Relaxed crystal structures

TiNb2C2 (P-3m1), relaxed in r2SCAN:
{"group": "P-3m1", "cell": {"a": 3.13, "c": 7.438}, "sites": [["Ti", "1a", 0, 0, 0], ["Nb", "2d", "1/3", "2/3", 0.3257], ["C", "2d", "2/3", "1/3", 0.1701]]}

Nb4BeC2 (Cmcm), relaxed in r2SCAN:
{"group": "Cmcm", "cell": {"a": 3.227, "b": 10.392, "c": 10.962}, "sites": [["Nb", "4a", 0, 0, 0], ["Nb", "4c", 0, 0.4324, 0.25], ["Nb", "8f", 0, 0.2682, 0.6132], ["Be", "4c", 0, 0.1065, 0.25], ["C", "8f", 0, 0.3624, 0.0631]]}

Nb4BeC2 (P-3m1), relaxed in r2SCAN:
{"group": "P-3m1", "cell": {"a": 3.184, "c": 10.584}, "sites": [["Be", "1a", 0, 0, 0], ["Nb", "2d", "1/3", "2/3", 0.1513], ["Nb", "2d", "2/3", "1/3", 0.3814], ["C", "2c", 0, 0, 0.2724]]}
